Relaxed structures from a DFT study of these cases:
- Mo(CO)6 adsorbed on amorphous Si3N4 with 4.3 F and 4.3 NH per nm²
- the reaction Mo(CO)6 → Mo(CO)5* + CO on amorphous Si3N4 with 4.3 F and 4.3 NH per nm²
- the reaction Mo(CO)6 → MoC6O6* (in which the surface's Si-N bond parts) on amorphous Si3N4 with 4.3 F and 4.3 NH per nm²

They can include metastable forms and reference structures, such as a clean host or a free molecule. Learned potentials proposed many of the starting structures, and made any amorphous part.

A slab (C6F5H18MoN41O6Si31), relaxed in r2SCAN+rVV10 with the first 39 atoms held:
108
Lattice="10.7284 0 0 0.5929 10.8538 0 0 0 30" pbc="T T F"
H 2.188 4.547 6
H 5.754 2.33 6.18
H 10.494 4.26 6.169
H 3.997 7.335 6.398
H 6.981 8.052 6.418
H 3.483 2.948 6.589
H 6.258 10.457 6.727
H 5.228 4.858 6.786
Si 1.007 4.578 6.898
H 1.956 8.568 7.009
H 10.335 1.802 7.178
N 3.734 6.919 7.282
Si 5.192 1.868 7.478
N 3.711 2.662 7.536
N 8.811 6.255 7.483
H 2.967 10.382 7.474
N 5.474 0.144 7.553
H 8.732 0.884 7.606
H 11.187 8.916 7.608
N 0.959 6.191 7.706
Si 7.428 7.49 7.714
N 8.138 0.096 7.828
Si 4.791 5.75 7.882
Si 2.231 7.385 7.867
N 10.335 8.554 8.019
N 1.193 3.546 8.276
Si 10.277 6.88 8.401
N 3.258 10.443 8.433
Si 10.619 2.415 8.501
N 6.178 6.616 8.522
Si 6.696 0.455 8.708
N 6.376 2.136 8.84
Si 2.89 3.427 8.774
Si 9.291 9.658 8.783
Si 8.696 4.95 8.914
N 7.897 8.588 8.904
N 9.094 3.269 8.985
N 3.942 4.813 9.137
N 2.371 7.853 9.543
Si 2.266 0.799 9.617
N 0.542 1.137 9.56
Si 3.483 9.263 9.638
Si 7.496 3.033 9.814
N 9.794 5.96 9.792
N 7.269 4.739 9.883
N 3.083 2.269 10.001
N 4.981 8.643 10.035
Si 6.641 8.916 10.039
Si 6.419 6.198 10.212
N 7.106 10.53 10.347
N 9.646 10.512 10.315
Si 3.926 5.096 10.827
N 3.425 10.567 10.811
Si 10.528 0.255 10.893
Si 1.957 7.073 11.113
N 7.06 7.577 11.07
N 5.008 6.294 11.238
N 2.3 5.341 11.291
N 7.79 2.444 11.415
Si 10.018 5.752 11.459
Si 8.429 10.327 11.517
Si 3.662 2.459 11.626
N 4.659 3.798 11.623
Si 4.688 7.944 11.642
N 0.959 9.679 11.623
N 11.096 7.055 11.745
N 10.498 4.108 11.824
N 3.026 8 12.149
N 4.75 1.27 12.214
Si 9.426 2.743 12.231
N 10.486 1.361 12.255
Si 1.428 4.245 12.348
Si 4.376 10.709 12.269
Si 10.635 8.567 12.443
N 8.952 8.858 12.378
Si 6.467 1.745 12.475
H 4.985 4.099 12.535
N 8.707 6.02 12.536
Si 7.919 7.507 12.509
N 2.218 2.715 12.573
N 5.272 9.273 12.622
N 7.385 0.387 12.89
Si 2.128 9.364 12.863
Si 1.276 1.401 13.208
H 8.644 5.407 13.339
N 2.928 10.845 13.315
H 5.51 9.136 13.597
F 6.318 2.782 13.68
F 8.978 3.046 13.729
F 1.37 4.926 13.792
F 7.033 7.555 13.839
H 7.935 10.739 13.764
N 0.858 8.788 13.882
O 4.224 4.983 14.482
H 0.961 8.098 14.613
F 0.812 1.788 14.67
O 5.008 0.454 15.32
C 4.322 4.286 15.384
C 4.841 1.42 15.912
O 7.744 3.702 16.575
C 6.64 3.482 16.756
Mo 4.637 3.118 17.034
C 2.614 2.774 17.287
O 1.505 2.591 17.464
C 4.485 4.804 18.203
C 5.052 2.001 18.71
O 4.405 5.741 18.849
O 5.297 1.381 19.636

A slab (C6F5H18MoN41O6Si31), relaxed in r2SCAN+rVV10 with the first 39 atoms held:
108
Lattice="10.7284 0 0 0.5929 10.8538 0 0 0 30" pbc="T T F"
H 2.188 4.547 6
H 5.754 2.33 6.18
H 10.494 4.26 6.169
H 3.997 7.335 6.398
H 6.981 8.052 6.418
H 3.483 2.948 6.589
H 6.258 10.457 6.727
H 5.228 4.858 6.786
Si 1.007 4.578 6.898
H 1.956 8.568 7.009
H 10.335 1.802 7.178
N 3.734 6.919 7.282
Si 5.192 1.868 7.478
N 3.711 2.662 7.536
N 8.811 6.255 7.483
H 2.967 10.382 7.474
N 5.474 0.144 7.553
H 8.732 0.884 7.606
H 11.187 8.916 7.608
N 0.959 6.191 7.706
Si 7.428 7.49 7.714
N 8.138 0.096 7.828
Si 4.791 5.75 7.882
Si 2.231 7.385 7.867
N 10.335 8.554 8.019
N 1.193 3.546 8.276
Si 10.277 6.88 8.401
N 3.258 10.443 8.433
Si 10.619 2.415 8.501
N 6.178 6.616 8.522
Si 6.696 0.455 8.708
N 6.376 2.136 8.84
Si 2.89 3.427 8.774
Si 9.291 9.658 8.783
Si 8.696 4.95 8.914
N 7.897 8.588 8.904
N 9.094 3.269 8.985
N 3.942 4.813 9.137
N 2.371 7.853 9.543
Si 2.248 0.801 9.619
N 0.53 1.119 9.591
Si 3.477 9.265 9.631
Si 7.499 3.032 9.815
N 9.788 5.965 9.792
N 7.264 4.736 9.875
N 3.077 2.269 10.005
N 4.979 8.67 10.022
Si 6.642 8.916 10.03
Si 6.399 6.185 10.203
N 9.71 10.448 10.347
N 7.127 10.533 10.328
Si 3.906 5.109 10.823
N 3.366 10.552 10.817
Si 10.548 0.235 10.998
Si 1.958 7.097 11.114
N 7.008 7.565 11.059
N 4.981 6.307 11.218
N 2.288 5.372 11.283
N 7.812 2.451 11.411
Si 10.009 5.761 11.459
Si 8.421 10.332 11.507
Si 3.671 2.483 11.627
N 4.653 3.83 11.629
Si 4.705 7.957 11.628
N 11.092 7.086 11.713
N 10.508 4.136 11.839
N 0.871 9.702 12.032
N 3.029 8.031 12.132
N 4.783 1.289 12.161
Si 9.441 2.772 12.243
Si 4.403 10.744 12.232
N 10.523 1.409 12.276
N 8.848 8.846 12.296
Si 1.436 4.285 12.364
Si 6.495 1.762 12.483
H 4.992 4.116 12.542
N 8.689 6.024 12.524
Si 7.856 7.488 12.503
Si 10.489 8.489 12.475
N 2.239 2.766 12.583
N 5.268 9.297 12.604
N 7.394 0.39 12.883
Si 2.264 9.386 12.987
Si 1.32 1.454 13.229
N 2.418 0.079 13.298
H 8.743 5.516 13.402
H 5.6 9.181 13.554
F 6.311 2.794 13.672
F 8.978 3.054 13.732
F 1.395 4.997 13.786
F 6.96 7.524 13.819
H 8.016 10.78 13.783
O 10.546 8.154 14.099
N 1.837 8.888 14.629
F 0.841 1.783 14.694
C 0.674 8.399 15.088
H 2.479 9.161 15.363
O 9.136 5.642 15.767
O 8.301 9.832 15.873
C 9.682 6.49 16.316
C 9.122 9.227 16.412
Mo 10.66 8.097 17.101
C 1.572 6.93 17.512
O 2.507 6.292 17.676
C 0.958 9.76 17.711
O 1.556 10.693 18
C 9.847 7.84 18.963
O 9.381 7.701 19.999

A slab (C6F5H18MoN41O6Si31), relaxed in r2SCAN+rVV10 with the first 39 atoms held:
108
Lattice="10.7284 0 0 0.5929 10.8538 0 0 0 30" pbc="T T F"
H 2.188 4.547 6
H 5.754 2.33 6.18
H 10.494 4.26 6.169
H 3.997 7.335 6.398
H 6.981 8.052 6.418
H 3.483 2.948 6.589
H 6.258 10.457 6.727
H 5.228 4.858 6.786
Si 1.007 4.578 6.898
H 1.956 8.568 7.009
H 10.335 1.802 7.178
N 3.734 6.919 7.282
Si 5.192 1.868 7.478
N 3.711 2.662 7.536
N 8.811 6.255 7.483
H 2.967 10.382 7.474
N 5.474 0.144 7.553
H 8.732 0.884 7.606
H 11.187 8.916 7.608
N 0.959 6.191 7.706
Si 7.428 7.49 7.714
N 8.138 0.096 7.828
Si 4.791 5.75 7.882
Si 2.231 7.385 7.867
N 10.335 8.554 8.019
N 1.193 3.546 8.276
Si 10.277 6.88 8.401
N 3.258 10.443 8.433
Si 10.619 2.415 8.501
N 6.178 6.616 8.522
Si 6.696 0.455 8.708
N 6.376 2.136 8.84
Si 2.89 3.427 8.774
Si 9.291 9.658 8.783
Si 8.696 4.95 8.914
N 7.897 8.588 8.904
N 9.094 3.269 8.985
N 3.942 4.813 9.137
N 2.371 7.853 9.543
Si 2.266 0.799 9.617
N 0.542 1.138 9.56
Si 3.483 9.263 9.638
Si 7.495 3.033 9.817
N 9.794 5.959 9.792
N 7.269 4.739 9.883
N 3.082 2.27 10.003
N 4.981 8.644 10.035
Si 6.641 8.916 10.039
Si 6.419 6.199 10.211
N 7.106 10.531 10.348
N 9.644 10.514 10.315
Si 3.926 5.096 10.826
N 3.426 10.567 10.809
Si 10.527 0.256 10.893
Si 1.957 7.072 11.112
N 7.059 7.577 11.07
N 5.007 6.295 11.23
N 2.299 5.341 11.287
N 7.787 2.45 11.421
Si 10.018 5.753 11.461
Si 8.427 10.328 11.518
Si 3.663 2.458 11.628
N 4.657 3.8 11.626
Si 4.687 7.943 11.641
N 0.957 9.678 11.62
N 11.097 7.055 11.746
N 10.499 4.111 11.835
N 3.025 7.999 12.147
N 4.75 1.269 12.214
Si 9.425 2.744 12.237
N 10.485 1.361 12.256
Si 1.432 4.245 12.348
Si 4.375 10.708 12.268
Si 10.634 8.568 12.441
N 8.951 8.859 12.378
Si 6.464 1.749 12.485
H 4.994 4.102 12.533
N 8.706 6.021 12.537
Si 7.918 7.509 12.509
N 2.218 2.713 12.575
N 5.271 9.272 12.624
N 7.381 0.388 12.892
Si 2.127 9.363 12.86
Si 1.276 1.398 13.207
H 8.644 5.41 13.341
N 2.926 10.842 13.309
H 5.499 9.126 13.6
F 6.308 2.781 13.693
F 8.978 3.043 13.735
F 1.402 4.93 13.794
F 7.036 7.56 13.842
H 7.969 10.755 13.775
N 0.857 8.789 13.88
O 4.431 5.494 14.268
H 0.958 8.102 14.613
F 0.816 1.777 14.673
C 4.311 4.853 15.211
O 4.489 0.967 15.439
C 4.316 1.98 15.939
O 0.946 3.902 16.708
C 2.079 3.823 16.763
Mo 4.142 3.772 16.931
C 6.188 3.787 17.085
O 7.326 3.807 17.157
C 4.077 5.531 17.985
O 4.057 6.51 18.571
C 3.979 2.731 18.7
O 3.89 2.163 19.685

A slab (C6F5H18MoN41O6Si31), relaxed in r2SCAN+rVV10 with the first 39 atoms held:
108
Lattice="10.7284 0 0 0.5929 10.8538 0 0 0 30" pbc="T T F"
H 2.188 4.547 6
H 5.754 2.33 6.18
H 10.494 4.26 6.169
H 3.997 7.335 6.398
H 6.981 8.052 6.418
H 3.483 2.948 6.589
H 6.258 10.457 6.727
H 5.228 4.858 6.786
Si 1.007 4.578 6.898
H 1.956 8.568 7.009
H 10.335 1.802 7.178
N 3.734 6.919 7.282
Si 5.192 1.868 7.478
N 3.711 2.662 7.536
N 8.811 6.255 7.483
H 2.967 10.382 7.474
N 5.474 0.144 7.553
H 8.732 0.884 7.606
H 11.187 8.916 7.608
N 0.959 6.191 7.706
Si 7.428 7.49 7.714
N 8.138 0.096 7.828
Si 4.791 5.75 7.882
Si 2.231 7.385 7.867
N 10.335 8.554 8.019
N 1.193 3.546 8.276
Si 10.277 6.88 8.401
N 3.258 10.443 8.433
Si 10.619 2.415 8.501
N 6.178 6.616 8.522
Si 6.696 0.455 8.708
N 6.376 2.136 8.84
Si 2.89 3.427 8.774
Si 9.291 9.658 8.783
Si 8.696 4.95 8.914
N 7.897 8.588 8.904
N 9.094 3.269 8.985
N 3.942 4.813 9.137
N 2.371 7.853 9.543
Si 2.266 0.799 9.617
N 0.542 1.138 9.56
Si 3.483 9.263 9.639
Si 7.496 3.033 9.815
N 9.794 5.959 9.792
N 7.269 4.739 9.883
N 3.082 2.269 10.002
N 4.981 8.644 10.036
Si 6.641 8.916 10.039
Si 6.419 6.198 10.211
N 7.106 10.531 10.348
N 9.645 10.513 10.315
Si 3.926 5.096 10.826
N 3.425 10.567 10.81
Si 10.527 0.255 10.894
Si 1.957 7.072 11.113
N 7.06 7.576 11.07
N 5.007 6.295 11.232
N 2.3 5.341 11.291
N 7.789 2.447 11.418
Si 10.018 5.752 11.461
Si 8.428 10.328 11.519
Si 3.663 2.458 11.626
N 4.659 3.798 11.622
Si 4.687 7.943 11.642
N 0.958 9.678 11.621
N 11.097 7.055 11.747
N 10.499 4.109 11.831
N 3.025 8 12.147
N 4.751 1.269 12.213
Si 9.426 2.744 12.235
N 10.487 1.361 12.256
Si 1.431 4.245 12.35
Si 4.376 10.708 12.268
Si 10.634 8.568 12.443
N 8.951 8.858 12.379
Si 6.466 1.748 12.479
H 4.999 4.099 12.528
N 8.707 6.02 12.537
Si 7.918 7.508 12.509
N 2.219 2.714 12.575
N 5.271 9.272 12.624
N 7.382 0.388 12.892
Si 2.127 9.364 12.861
Si 1.277 1.399 13.208
H 8.646 5.41 13.342
N 2.927 10.843 13.311
H 5.498 9.128 13.601
F 6.313 2.787 13.682
F 8.978 3.044 13.732
F 1.388 4.923 13.798
F 7.034 7.555 13.841
H 7.957 10.75 13.772
N 0.857 8.789 13.881
O 4.321 5.436 14.271
H 0.959 8.102 14.614
F 0.815 1.782 14.672
C 4.305 4.758 15.194
O 4.664 0.833 15.405
C 4.512 1.851 15.903
O 7.547 3.896 16.655
C 6.417 3.786 16.77
Mo 4.374 3.643 16.9
O 1.17 3.592 17.003
C 2.307 3.579 16.953
C 4.331 5.386 17.978
O 4.322 6.355 18.582
C 4.496 2.6 18.672
O 4.572 2.033 19.659

A slab (C6F5H18MoN41O6Si31), relaxed in r2SCAN+rVV10 with the first 39 atoms held:
108
Lattice="10.7284 0 0 0.5929 10.8538 0 0 0 30" pbc="T T F"
H 2.188 4.547 6
H 5.754 2.33 6.18
H 10.494 4.26 6.169
H 3.997 7.335 6.398
H 6.981 8.052 6.418
H 3.483 2.948 6.589
H 6.258 10.457 6.727
H 5.228 4.858 6.786
Si 1.007 4.578 6.898
H 1.956 8.568 7.009
H 10.335 1.802 7.178
N 3.734 6.919 7.282
Si 5.192 1.868 7.478
N 3.711 2.662 7.536
N 8.811 6.255 7.483
H 2.967 10.382 7.474
N 5.474 0.144 7.553
H 8.732 0.884 7.606
H 11.187 8.916 7.608
N 0.959 6.191 7.706
Si 7.428 7.49 7.714
N 8.138 0.096 7.828
Si 4.791 5.75 7.882
Si 2.231 7.385 7.867
N 10.335 8.554 8.019
N 1.193 3.546 8.276
Si 10.277 6.88 8.401
N 3.258 10.443 8.433
Si 10.619 2.415 8.501
N 6.178 6.616 8.522
Si 6.696 0.455 8.708
N 6.376 2.136 8.84
Si 2.89 3.427 8.774
Si 9.291 9.658 8.783
Si 8.696 4.95 8.914
N 7.897 8.588 8.904
N 9.094 3.269 8.985
N 3.942 4.813 9.137
N 2.371 7.853 9.543
Si 2.266 0.799 9.617
N 0.542 1.138 9.56
Si 3.483 9.263 9.638
Si 7.495 3.033 9.816
N 9.795 5.959 9.792
N 7.269 4.739 9.883
N 3.082 2.269 10.002
N 4.981 8.644 10.035
Si 6.641 8.916 10.039
Si 6.419 6.198 10.211
N 7.106 10.531 10.348
N 9.645 10.513 10.315
Si 3.926 5.096 10.826
N 3.425 10.567 10.81
Si 10.527 0.255 10.894
Si 1.957 7.072 11.113
N 7.06 7.577 11.07
N 5.007 6.295 11.232
N 2.3 5.341 11.29
N 7.789 2.447 11.419
Si 10.018 5.752 11.461
Si 8.428 10.328 11.518
Si 3.663 2.458 11.626
N 4.659 3.798 11.622
Si 4.687 7.943 11.642
N 0.958 9.678 11.621
N 11.097 7.055 11.746
N 10.499 4.11 11.832
N 3.026 8 12.147
N 4.751 1.269 12.213
Si 9.426 2.744 12.235
N 10.486 1.361 12.256
Si 4.375 10.709 12.268
Si 1.432 4.245 12.35
Si 10.634 8.568 12.443
N 8.951 8.858 12.379
Si 6.466 1.748 12.48
H 4.998 4.099 12.528
N 8.707 6.02 12.537
Si 7.918 7.508 12.509
N 2.219 2.714 12.575
N 5.272 9.273 12.624
N 7.382 0.388 12.892
Si 2.127 9.364 12.861
Si 1.277 1.399 13.208
H 8.645 5.41 13.341
N 2.927 10.843 13.311
H 5.498 9.128 13.601
F 6.312 2.785 13.685
F 8.977 3.044 13.733
F 1.39 4.923 13.798
F 7.033 7.556 13.84
H 7.959 10.751 13.773
N 0.857 8.789 13.881
O 4.341 5.442 14.264
H 0.96 8.101 14.614
F 0.816 1.783 14.672
C 4.312 4.771 15.193
O 4.63 0.848 15.403
C 4.478 1.867 15.901
O 7.527 3.842 16.731
C 6.392 3.761 16.815
C 2.275 3.622 16.923
Mo 4.344 3.657 16.9
O 1.138 3.649 16.96
C 4.315 5.398 17.984
O 4.316 6.363 18.594
C 4.414 2.606 18.67
O 4.459 2.034 19.656

A slab (C6F5H18MoN41O6Si31), relaxed in r2SCAN+rVV10 with the first 39 atoms held:
108
Lattice="10.7284 0 0 0.5929 10.8538 0 0 0 30" pbc="T T F"
H 2.188 4.547 6
H 5.754 2.33 6.18
H 10.494 4.26 6.169
H 3.997 7.335 6.398
H 6.981 8.052 6.418
H 3.483 2.948 6.589
H 6.258 10.457 6.727
H 5.228 4.858 6.786
Si 1.007 4.578 6.898
H 1.956 8.568 7.009
H 10.335 1.802 7.178
N 3.734 6.919 7.282
Si 5.192 1.868 7.478
N 3.711 2.662 7.536
N 8.811 6.255 7.483
H 2.967 10.382 7.474
N 5.474 0.144 7.553
H 8.732 0.884 7.606
H 11.187 8.916 7.608
N 0.959 6.191 7.706
Si 7.428 7.49 7.714
N 8.138 0.096 7.828
Si 4.791 5.75 7.882
Si 2.231 7.385 7.867
N 10.335 8.554 8.019
N 1.193 3.546 8.276
Si 10.277 6.88 8.401
N 3.258 10.443 8.433
Si 10.619 2.415 8.501
N 6.178 6.616 8.522
Si 6.696 0.455 8.708
N 6.376 2.136 8.84
Si 2.89 3.427 8.774
Si 9.291 9.658 8.783
Si 8.696 4.95 8.914
N 7.897 8.588 8.904
N 9.094 3.269 8.985
N 3.942 4.813 9.137
N 2.371 7.853 9.543
Si 2.248 0.801 9.618
N 0.53 1.119 9.591
Si 3.476 9.266 9.632
Si 7.499 3.032 9.815
N 9.789 5.965 9.792
N 7.264 4.736 9.875
N 3.077 2.269 10.005
N 4.979 8.671 10.021
Si 6.642 8.916 10.03
Si 6.399 6.185 10.202
N 9.71 10.448 10.347
N 7.127 10.533 10.328
Si 3.906 5.109 10.823
N 3.366 10.552 10.818
Si 10.548 0.235 10.998
Si 1.958 7.097 11.114
N 7.008 7.565 11.058
N 4.981 6.306 11.217
N 2.287 5.371 11.283
N 7.811 2.45 11.411
Si 10.009 5.762 11.46
Si 8.421 10.332 11.506
Si 3.671 2.483 11.627
N 4.653 3.83 11.629
Si 4.706 7.957 11.626
N 11.092 7.086 11.719
N 10.507 4.136 11.84
N 0.871 9.702 12.033
N 3.03 8.031 12.128
N 4.783 1.288 12.161
Si 9.441 2.771 12.244
Si 4.402 10.744 12.232
N 10.523 1.409 12.275
N 8.846 8.846 12.296
Si 1.436 4.284 12.365
Si 6.494 1.763 12.483
H 4.99 4.116 12.542
N 8.687 6.023 12.523
Si 7.855 7.488 12.503
Si 10.487 8.49 12.478
N 2.238 2.765 12.583
N 5.268 9.297 12.604
N 7.395 0.391 12.884
Si 2.264 9.384 12.986
Si 1.319 1.453 13.23
N 2.416 0.077 13.299
H 8.743 5.517 13.403
H 5.594 9.178 13.555
F 6.31 2.795 13.672
F 8.976 3.05 13.732
F 1.397 4.996 13.787
F 6.959 7.523 13.818
H 8.008 10.774 13.78
O 10.536 8.165 14.104
N 1.845 8.863 14.62
F 0.841 1.785 14.694
C 0.689 8.36 15.083
H 2.504 9.097 15.353
O 9.197 5.541 15.698
O 8.33 9.712 16.004
C 9.754 6.371 16.266
C 9.166 9.095 16.501
Mo 10.736 7.949 17.097
O 2.632 6.162 17.45
C 1.679 6.791 17.372
C 1.03 9.59 17.772
O 1.622 10.512 18.104
C 9.989 7.569 18.966
O 9.564 7.357 20.008

A slab (C5F5H18MoN41O5Si31), relaxed in r2SCAN+rVV10 with the first 39 atoms held:
106
Lattice="10.7284 0 0 0.5929 10.8538 0 0 0 30" pbc="T T F"
H 2.188 4.547 6
H 5.754 2.33 6.18
H 10.494 4.26 6.169
H 3.997 7.335 6.398
H 6.981 8.052 6.418
H 3.483 2.948 6.589
H 6.258 10.457 6.727
H 5.228 4.858 6.786
Si 1.007 4.578 6.898
H 1.956 8.568 7.009
H 10.335 1.802 7.178
N 3.734 6.919 7.282
Si 5.192 1.868 7.478
N 3.711 2.662 7.536
N 8.811 6.255 7.483
H 2.967 10.382 7.474
N 5.474 0.144 7.553
H 8.732 0.884 7.606
H 11.187 8.916 7.608
N 0.959 6.191 7.706
Si 7.428 7.49 7.714
N 8.138 0.096 7.828
Si 4.791 5.75 7.882
Si 2.231 7.385 7.867
N 10.335 8.554 8.019
N 1.193 3.546 8.276
Si 10.277 6.88 8.401
N 3.258 10.443 8.433
Si 10.619 2.415 8.501
N 6.178 6.616 8.522
Si 6.696 0.455 8.708
N 6.376 2.136 8.84
Si 2.89 3.427 8.774
Si 9.291 9.658 8.783
Si 8.696 4.95 8.914
N 7.897 8.588 8.904
N 9.094 3.269 8.985
N 3.942 4.813 9.137
N 2.371 7.853 9.543
Si 2.267 0.802 9.616
N 0.544 1.135 9.555
Si 3.475 9.265 9.643
Si 7.494 3.034 9.814
N 9.793 5.96 9.792
N 7.268 4.739 9.879
N 3.09 2.268 10
N 4.976 8.65 10.023
Si 6.639 8.918 10.036
Si 6.421 6.198 10.209
N 7.108 10.532 10.344
N 9.65 10.5 10.311
Si 3.922 5.095 10.827
N 3.405 10.574 10.831
Si 10.527 0.249 10.885
Si 1.955 7.07 11.108
N 7.051 7.579 11.068
N 5.007 6.291 11.229
N 2.295 5.34 11.278
N 7.786 2.457 11.415
Si 10.015 5.756 11.461
Si 8.43 10.326 11.517
Si 3.664 2.454 11.629
N 4.642 3.806 11.648
Si 4.693 7.939 11.627
N 0.967 9.688 11.642
N 11.096 7.06 11.739
N 10.496 4.112 11.826
N 3.031 7.995 12.14
N 4.754 1.268 12.216
N 10.473 1.362 12.233
Si 9.415 2.751 12.225
Si 1.428 4.247 12.344
Si 4.396 10.704 12.264
Si 10.631 8.568 12.444
N 8.952 8.855 12.37
Si 6.477 1.749 12.493
N 8.704 6.023 12.534
Si 7.913 7.511 12.51
N 2.207 2.703 12.557
H 4.98 4.093 12.561
N 5.284 9.267 12.594
N 7.397 0.389 12.88
Si 2.133 9.337 12.876
Si 1.244 1.417 13.183
H 8.637 5.414 13.339
N 2.941 10.836 13.368
H 5.543 9.125 13.562
F 6.308 2.775 13.693
F 8.975 3.043 13.724
F 1.405 4.929 13.782
F 7.019 7.562 13.829
H 7.987 10.778 13.778
N 0.856 8.77 13.884
F 0.732 1.827 14.621
H 0.948 8.081 14.617
O 3.845 7.365 15.471
C 3.742 8.509 15.519
C 5.685 10.566 15.477
O 6.839 10.554 15.535
Mo 3.692 10.534 15.709
C 3.222 1.723 15.978
O 3.364 2.84 16.163
C 1.729 10.487 16.384
O 0.71 10.447 16.894
C 4.164 10.279 17.597
O 4.439 10.127 18.702

A slab (C6F5H18MoN41O6Si31), relaxed in r2SCAN+rVV10 with the first 39 atoms held:
108
Lattice="10.7284 0 0 0.5929 10.8538 0 0 0 30" pbc="T T F"
H 2.188 4.547 6
H 5.754 2.33 6.18
H 10.494 4.26 6.169
H 3.997 7.335 6.398
H 6.981 8.052 6.418
H 3.483 2.948 6.589
H 6.258 10.457 6.727
H 5.228 4.858 6.786
Si 1.007 4.578 6.898
H 1.956 8.568 7.009
H 10.335 1.802 7.178
N 3.734 6.919 7.282
Si 5.192 1.868 7.478
N 3.711 2.662 7.536
N 8.811 6.255 7.483
H 2.967 10.382 7.474
N 5.474 0.144 7.553
H 8.732 0.884 7.606
H 11.187 8.916 7.608
N 0.959 6.191 7.706
Si 7.428 7.49 7.714
N 8.138 0.096 7.828
Si 4.791 5.75 7.882
Si 2.231 7.385 7.867
N 10.335 8.554 8.019
N 1.193 3.546 8.275
Si 10.277 6.88 8.401
N 3.258 10.443 8.433
Si 10.619 2.415 8.501
N 6.178 6.616 8.522
Si 6.696 0.455 8.708
N 6.376 2.136 8.839
Si 2.89 3.427 8.774
Si 9.291 9.658 8.783
Si 8.696 4.95 8.914
N 7.897 8.588 8.904
N 9.094 3.269 8.985
N 3.942 4.813 9.137
N 2.371 7.853 9.543
Si 2.246 0.801 9.617
N 0.528 1.118 9.591
Si 3.473 9.266 9.633
Si 7.498 3.032 9.813
N 9.791 5.969 9.796
N 7.264 4.736 9.874
N 3.076 2.269 10.004
N 4.98 8.675 10.014
Si 6.641 8.919 10.026
Si 6.399 6.185 10.202
N 9.711 10.443 10.348
N 7.128 10.534 10.328
Si 3.903 5.109 10.823
N 3.361 10.553 10.818
Si 10.549 0.23 10.999
Si 1.954 7.098 11.117
N 6.999 7.571 11.06
N 4.982 6.304 11.213
N 2.283 5.371 11.282
N 7.809 2.449 11.408
Si 10.007 5.765 11.467
Si 8.421 10.33 11.505
Si 3.667 2.483 11.627
N 4.648 3.831 11.632
Si 4.714 7.957 11.617
N 11.094 7.086 11.749
N 10.503 4.136 11.845
N 0.866 9.699 12.043
N 3.039 8.034 12.111
N 4.779 1.288 12.16
Si 9.439 2.768 12.242
Si 4.399 10.744 12.234
N 10.522 1.406 12.273
N 8.843 8.847 12.304
Si 1.433 4.282 12.365
Si 6.491 1.765 12.478
H 4.981 4.118 12.547
N 8.677 6.022 12.519
Si 7.849 7.488 12.503
Si 10.482 8.493 12.51
N 2.234 2.762 12.581
N 5.268 9.298 12.601
N 7.394 0.395 12.88
Si 2.268 9.376 12.976
Si 1.317 1.449 13.231
N 2.412 0.071 13.302
H 8.728 5.513 13.399
H 5.587 9.174 13.553
F 6.308 2.794 13.67
F 8.97 3.031 13.731
F 1.397 4.992 13.789
F 6.953 7.526 13.819
H 8.001 10.776 13.772
O 10.511 8.203 14.148
N 1.884 8.767 14.585
F 0.837 1.788 14.692
C 0.757 8.215 15.063
H 2.614 8.844 15.282
O 9.221 5.34 15.528
C 9.912 6.051 16.112
O 2.932 5.586 16.552
C 2.004 6.22 16.775
O 8.569 9.355 16.875
Mo 11.092 7.418 17.037
C 9.474 8.662 17.015
C 1.549 8.872 17.86
O 2.229 9.693 18.28
C 10.665 6.642 18.884
O 10.417 6.206 19.913
